Relaxed crystal structures

CsAu3Se2 (P-3m1), relaxed in PBEsol:
{"group": "P-3m1", "cell": {"a": 6.157, "c": 5.413}, "sites": [["Cs", "1a", 0, 0, 0], ["Au", "3f", 0.5, 0, 0.5], ["Se", "2d", "1/3", "2/3", 0.1895]]}

CsTaSe3 (P63/mmc), relaxed in HSE06:
{"group": "P6_3/mmc", "cell": {"a": 7.791, "c": 6.032}, "sites": [["Cs", "2d", "1/3", "2/3", 0.75], ["Ta", "2a", 0, 0, 0], ["Se", "6h", 0.1548, 0.3096, 0.25]]}

CsCuZn2Se3 (P42/mmc), relaxed in HSE06:
{"group": "P4_2/mmc", "cell": {"a": 7.04, "c": 7.139}, "sites": [["Cs", "2c", 0, 0.5, 0], ["Cu", "2e", 0, 0, 0.25], ["Zn", "4k", 0.2386, 0.5, 0.5], ["Se", "4j", 0.2451, 0, 0], ["Se", "2f", 0.5, 0.5, 0.25]]}

CsCuMg2Se3 (P42/mmc), relaxed in HSE06:
{"group": "P4_2/mmc", "cell": {"a": 7.203, "c": 7.354}, "sites": [["Cs", "2c", 0, 0.5, 0], ["Cu", "2e", 0, 0, 0.25], ["Mg", "4k", 0.2367, 0.5, 0.5], ["Se", "4j", 0.238, 0, 0], ["Se", "2f", 0.5, 0.5, 0.25]]}

CsCuZnSe2 (I-4m2), relaxed in HSE06:
{"group": "I-4m2", "cell": {"a": 4.146, "c": 14.866}, "sites": [["Cs", "2a", 0, 0, 0], ["Cu", "2c", 0, 0.5, 0.25], ["Zn", "2d", 0, 0.5, 0.75], ["Se", "4e", 0, 0, 0.3475]]}

CsCuHg2Se3 (P42/mmc), relaxed in HSE06:
{"group": "P4_2/mmc", "cell": {"a": 7.445, "c": 7.405}, "sites": [["Cs", "2c", 0, 0.5, 0], ["Cu", "2e", 0, 0, 0.25], ["Hg", "4k", 0.2346, 0.5, 0.5], ["Se", "4j", 0.2283, 0, 0], ["Se", "2f", 0.5, 0.5, 0.25]]}

CsCuCd2Se3 (P42/mmc), relaxed in HSE06:
{"group": "P4_2/mmc", "cell": {"a": 7.387, "c": 7.448}, "sites": [["Cs", "2c", 0, 0.5, 0], ["Cu", "2e", 0, 0, 0.25], ["Cd", "4k", 0.2347, 0.5, 0.5], ["Se", "4j", 0.23, 0, 0], ["Se", "2f", 0.5, 0.5, 0.25]]}

CsCuCd2Se3 (Ama2), relaxed in HSE06:
{"group": "Ama2", "cell": {"a": 7.368, "b": 10.506, "c": 10.484}, "sites": [["Cs", "4b", 0.25, 0.227, 0], ["Cu", "4b", 0.25, 0.8798, 0.126], ["Cd", "4b", 0.25, 0.1197, 0.3699], ["Cd", "4a", 0, 0, 0.7438], ["Se", "4a", 0, 0, 0.233], ["Se", "4b", 0.25, 0.6393, 0.125], ["Se", "4b", 0.25, 0.3773, 0.3826]]}

CsCuZn2Se3 (Ama2), relaxed in HSE06:
{"group": "Ama2", "cell": {"a": 7.035, "b": 10.013, "c": 10.037}, "sites": [["Cs", "4b", 0.25, 0.2402, 0], ["Cu", "4b", 0.25, 0.8746, 0.1285], ["Zn", "4b", 0.25, 0.1191, 0.3739], ["Zn", "4a", 0, 0, 0.7451], ["Se", "4a", 0, 0, 0.25], ["Se", "4b", 0.25, 0.6261, 0.1232], ["Se", "4b", 0.25, 0.374, 0.3736]]}

CsMo3Se3 (P63/m), relaxed in HSE06:
{"group": "P6_3/m", "cell": {"a": 9.787, "c": 4.47}, "sites": [["Cs", "2d", "2/3", "1/3", 0.25], ["Mo", "6h", 0.1648, 0.0239, 0.25], ["Se", "6h", 0.2809, 0.3296, 0.25]]}

CsCuZn2Se3 (Ama2), relaxed in PBEsol:
{"group": "Ama2", "cell": {"a": 6.934, "b": 9.848, "c": 9.857}, "sites": [["Cs", "4b", 0.25, 0.243, 0], ["Cu", "4b", 0.25, 0.8752, 0.1276], ["Zn", "4b", 0.25, 0.12, 0.3735], ["Zn", "4a", 0, 0, 0.7468], ["Se", "4a", 0, 0, 0.2459], ["Se", "4b", 0.25, 0.6291, 0.1246], ["Se", "4b", 0.25, 0.3749, 0.3778]]}

CsCuZn2Se3 (P63/mmc), relaxed in HSE06:
{"group": "P6_3/mmc", "cell": {"a": 4.127, "c": 24.168}, "sites": [["Cs", "2a", 0, 0, 0], ["Cu", "2c", "1/3", "2/3", 0.25], ["Zn", "4f", "2/3", "1/3", 0.1474], ["Se", "4f", "1/3", "2/3", 0.1109], ["Se", "2d", "2/3", "1/3", 0.25]]}

CsCuZn2Se3 (P2221), relaxed in HSE06:
{"group": "P222_1", "cell": {"a": 10.574, "b": 5.878, "c": 5.872}, "sites": [["Cs", "2c", 0, 0.7572, 0.25], ["Cu", "2b", 0.2649, 0.5, 0], ["Zn", "2b", 0.6349, 0.5, 0], ["Zn", "2a", 0.3665, 0, 0], ["Se", "2d", 0.5, 0.7464, 0.25], ["Se", "4e", 0.7681, 0.2298, 0.2309]]}
